Relaxed structures from a DFT study of Mo(C2H4)F5 adsorbed on Mo(110)

They can include metastable forms and reference structures, such as a clean host or a free molecule. Learned potentials proposed many of the starting structures, and made any amorphous part.

A slab (C2F5H4Mo65), relaxed in rev-vdW-DF2 with the first 32 atoms held:
76
Lattice="10.9074 0 0 -3.6358 10.2836 0 0 0 25" pbc="T T F"
Mo 0 0 6
Mo 2.727 0 6
Mo 5.454 0 6
Mo 8.181 0 6
Mo -0.909 2.571 6
Mo 1.818 2.571 6
Mo 4.545 2.571 6
Mo 7.272 2.571 6
Mo -1.818 5.142 6
Mo 0.909 5.142 6
Mo 3.636 5.142 6
Mo 6.363 5.142 6
Mo -2.727 7.713 6
Mo 0 7.713 6
Mo 2.727 7.713 6
Mo 5.454 7.713 6
Mo 0.909 1.285 8.226
Mo 3.636 1.285 8.226
Mo 6.363 1.285 8.226
Mo 9.089 1.285 8.226
Mo 0 3.856 8.226
Mo 2.727 3.856 8.226
Mo 5.454 3.856 8.226
Mo 8.181 3.856 8.226
Mo -0.909 6.427 8.226
Mo 1.818 6.427 8.226
Mo 4.545 6.427 8.226
Mo 7.272 6.427 8.226
Mo -1.818 8.998 8.226
Mo 0.909 8.998 8.226
Mo 3.636 8.998 8.226
Mo 6.363 8.998 8.226
Mo 8.195 0.016 10.449
Mo 9.983 2.533 10.436
Mo 0.902 5.112 10.435
Mo 1.824 2.559 10.464
Mo 4.53 2.583 10.461
Mo 7.258 2.577 10.46
Mo 9.088 5.141 10.464
Mo 3.61 5.166 10.491
Mo 6.344 5.164 10.459
Mo -2.716 7.714 10.458
Mo 0.015 7.684 10.473
Mo 2.732 7.725 10.466
Mo 5.438 7.731 10.473
Mo -3.62 10.275 10.457
Mo -0.886 10.269 10.47
Mo 1.827 10.269 10.48
Mo -0.027 3.816 12.547
Mo 0.94 1.287 12.597
Mo 3.624 1.341 12.605
Mo 6.371 1.326 12.563
Mo 9.114 1.294 12.554
Mo 5.456 3.885 12.6
Mo 8.141 3.875 12.584
Mo -0.919 6.417 12.636
Mo 7.292 6.429 12.584
Mo -1.794 9 12.601
Mo 6.421 9.016 12.578
Mo 2.797 3.843 12.674
Mo 4.578 6.445 12.706
Mo 0.928 9.048 12.708
Mo 3.673 9.048 12.665
Mo 1.777 6.393 12.761
C 0.328 5.151 14.342
H -0.121 4.099 14.533
H 2.22 4.051 14.613
C 1.815 5.132 14.557
F 4.293 6.652 14.753
F 3.838 9.176 14.77
F 1.357 9.426 14.764
Mo 2.48 7.705 14.937
H -0.232 5.796 15.041
H 2.169 5.489 15.55
F 0.816 7.362 15.777
F 3.106 7.387 16.741

A slab (C2F5H4Mo65), relaxed in rev-vdW-DF2 with the first 32 atoms held:
76
Lattice="10.9074 0 0 -3.6358 10.2836 0 0 0 25" pbc="T T F"
Mo 0 0 6
Mo 2.727 0 6
Mo 5.454 0 6
Mo 8.181 0 6
Mo -0.909 2.571 6
Mo 1.818 2.571 6
Mo 4.545 2.571 6
Mo 7.272 2.571 6
Mo -1.818 5.142 6
Mo 0.909 5.142 6
Mo 3.636 5.142 6
Mo 6.363 5.142 6
Mo -2.727 7.713 6
Mo 0 7.713 6
Mo 2.727 7.713 6
Mo 5.454 7.713 6
Mo 0.909 1.285 8.226
Mo 3.636 1.285 8.226
Mo 6.363 1.285 8.226
Mo 9.089 1.285 8.226
Mo 0 3.856 8.226
Mo 2.727 3.856 8.226
Mo 5.454 3.856 8.226
Mo 8.181 3.856 8.226
Mo -0.909 6.427 8.226
Mo 1.818 6.427 8.226
Mo 4.545 6.427 8.226
Mo 7.272 6.427 8.226
Mo -1.818 8.998 8.226
Mo 0.909 8.998 8.226
Mo 3.636 8.998 8.226
Mo 6.363 8.998 8.226
Mo 7.269 2.569 10.45
Mo 0.926 5.134 10.444
Mo 1.793 10.252 10.441
Mo 2.706 0.013 10.457
Mo 8.157 0.019 10.472
Mo 10.887 0.02 10.468
Mo 1.819 2.573 10.454
Mo 4.567 2.553 10.478
Mo 9.977 2.589 10.476
Mo 3.661 5.124 10.47
Mo 6.378 5.129 10.479
Mo -1.797 5.182 10.45
Mo -0.004 7.715 10.485
Mo 2.736 7.699 10.456
Mo 5.45 7.712 10.452
Mo 8.168 7.728 10.479
Mo 0.904 1.262 12.594
Mo 3.576 1.263 12.588
Mo 0.048 3.877 12.583
Mo 2.735 3.854 12.58
Mo 8.24 3.938 12.645
Mo -0.809 6.394 12.599
Mo 1.812 6.426 12.602
Mo 4.591 6.414 12.595
Mo 7.221 6.526 12.605
Mo 3.64 8.939 12.584
Mo -1.869 9.043 12.637
Mo 0.904 8.981 12.558
Mo 6.284 9.061 12.592
Mo 6.285 1.192 12.665
Mo 9.056 1.319 12.726
Mo 5.476 3.83 12.723
F -2.085 7.237 14.095
Mo 7.276 2.587 14.673
F 6.125 0.892 14.782
F 8.405 4.301 14.75
F 8.932 1.432 14.904
F 5.616 3.741 14.896
H 7.335 1.053 17.206
H 5.807 2.113 17.201
C 6.896 2.052 17.166
H 8.756 3.102 17.186
C 7.667 3.162 17.155
H 7.229 4.162 17.181

A slab (C2F5H4Mo65), relaxed in rev-vdW-DF2 with the first 32 atoms held:
76
Lattice="10.9074 0 0 -3.6358 10.2836 0 0 0 25" pbc="T T F"
Mo 0 0 6
Mo 2.727 0 6
Mo 5.454 0 6
Mo 8.181 0 6
Mo -0.909 2.571 6
Mo 1.818 2.571 6
Mo 4.545 2.571 6
Mo 7.272 2.571 6
Mo -1.818 5.142 6
Mo 0.909 5.142 6
Mo 3.636 5.142 6
Mo 6.363 5.142 6
Mo -2.727 7.713 6
Mo 0 7.713 6
Mo 2.727 7.713 6
Mo 5.454 7.713 6
Mo 0.909 1.285 8.226
Mo 3.636 1.285 8.226
Mo 6.363 1.285 8.226
Mo 9.089 1.285 8.226
Mo 0 3.856 8.226
Mo 2.727 3.856 8.226
Mo 5.454 3.856 8.226
Mo 8.181 3.856 8.226
Mo -0.909 6.427 8.226
Mo 1.818 6.427 8.226
Mo 4.545 6.427 8.226
Mo 7.272 6.427 8.226
Mo -1.818 8.998 8.226
Mo 0.909 8.998 8.226
Mo 3.636 8.998 8.226
Mo 6.363 8.998 8.226
Mo 5.451 0.05 10.449
Mo 4.543 2.591 10.436
Mo 9.067 5.108 10.437
Mo -0.004 7.708 10.444
Mo -0.894 2.557 10.456
Mo 1.847 2.551 10.473
Mo 7.277 2.572 10.468
Mo 0.887 5.153 10.472
Mo 3.609 5.16 10.469
Mo 6.349 5.151 10.462
Mo -2.705 7.695 10.479
Mo 2.697 7.733 10.477
Mo 5.449 7.713 10.459
Mo -3.611 10.265 10.476
Mo -0.88 10.266 10.478
Mo 4.557 10.278 10.461
Mo 6.377 1.329 12.549
Mo 0.901 1.264 12.569
Mo 9.102 1.272 12.602
Mo -0.005 3.798 12.578
Mo 8.171 3.821 12.565
Mo 2.723 3.872 12.572
Mo 5.448 3.888 12.576
Mo 4.528 6.44 12.594
Mo 7.21 6.417 12.584
Mo 3.698 9.009 12.584
Mo 6.367 8.99 12.598
Mo 0.966 9.101 12.643
Mo -0.979 6.313 12.659
Mo 1.784 6.438 12.703
Mo -1.791 8.95 12.711
Mo 3.642 1.349 12.804
F 3.49 1.367 14.714
Mo 0.015 7.727 14.659
F 1.371 9.267 14.727
F -1.224 6.098 14.775
F 1.646 6.536 14.877
F -1.649 8.878 14.876
C 0.399 8.37 17.12
H -0.023 9.377 17.097
H 0.04 6.267 17.239
H -1.474 7.344 17.166
C -0.385 7.269 17.152
H 1.486 8.295 17.177

A slab (C2F5H4Mo65), relaxed in rev-vdW-DF2 with the first 32 atoms held:
76
Lattice="10.9074 0 0 -3.6358 10.2836 0 0 0 25" pbc="T T F"
Mo 0 0 6
Mo 2.727 0 6
Mo 5.454 0 6
Mo 8.181 0 6
Mo -0.909 2.571 6
Mo 1.818 2.571 6
Mo 4.545 2.571 6
Mo 7.272 2.571 6
Mo -1.818 5.142 6
Mo 0.909 5.142 6
Mo 3.636 5.142 6
Mo 6.363 5.142 6
Mo -2.727 7.713 6
Mo 0 7.713 6
Mo 2.727 7.713 6
Mo 5.454 7.713 6
Mo 0.909 1.285 8.226
Mo 3.636 1.285 8.226
Mo 6.363 1.285 8.226
Mo 9.089 1.285 8.226
Mo 0 3.856 8.226
Mo 2.727 3.856 8.226
Mo 5.454 3.856 8.226
Mo 8.181 3.856 8.226
Mo -0.909 6.427 8.226
Mo 1.818 6.427 8.226
Mo 4.545 6.427 8.226
Mo 7.272 6.427 8.226
Mo -1.818 8.998 8.226
Mo 0.909 8.998 8.226
Mo 3.636 8.998 8.226
Mo 6.363 8.998 8.226
Mo 1.77 2.558 10.449
Mo 9.979 2.567 10.436
Mo 3.639 5.147 10.445
Mo 5.478 7.746 10.437
Mo 5.452 0.004 10.46
Mo 8.168 0.01 10.461
Mo 4.516 2.592 10.477
Mo 7.246 2.59 10.47
Mo -1.79 5.122 10.473
Mo 0.935 5.12 10.479
Mo 6.344 5.159 10.472
Mo -2.709 7.704 10.456
Mo 0.026 7.696 10.475
Mo 2.751 7.698 10.479
Mo -0.899 10.275 10.461
Mo 7.272 10.279 10.468
Mo 0.872 1.258 12.549
Mo 3.647 1.224 12.585
Mo 6.344 1.298 12.594
Mo 9.058 1.282 12.576
Mo 2.648 3.769 12.645
Mo 8.162 3.855 12.573
Mo -0.892 6.443 12.569
Mo 7.325 6.452 12.578
Mo -1.801 8.991 12.602
Mo 0.919 8.998 12.598
Mo 6.394 9.02 12.564
Mo 3.625 9.06 12.584
Mo 5.432 3.884 12.703
Mo 1.872 6.419 12.709
Mo 4.629 6.533 12.66
Mo -0.059 3.83 12.802
F 2.625 3.335 14.729
F -0.131 3.971 14.711
Mo 3.624 5.127 14.66
F 4.754 6.834 14.774
F 5.291 3.985 14.876
F 1.986 6.314 14.874
H 2.048 4.644 17.1
C 3.137 4.567 17.124
C 3.929 5.664 17.149
H 3.556 3.561 17.188
H 5.014 5.583 17.238
H 3.508 6.671 17.157
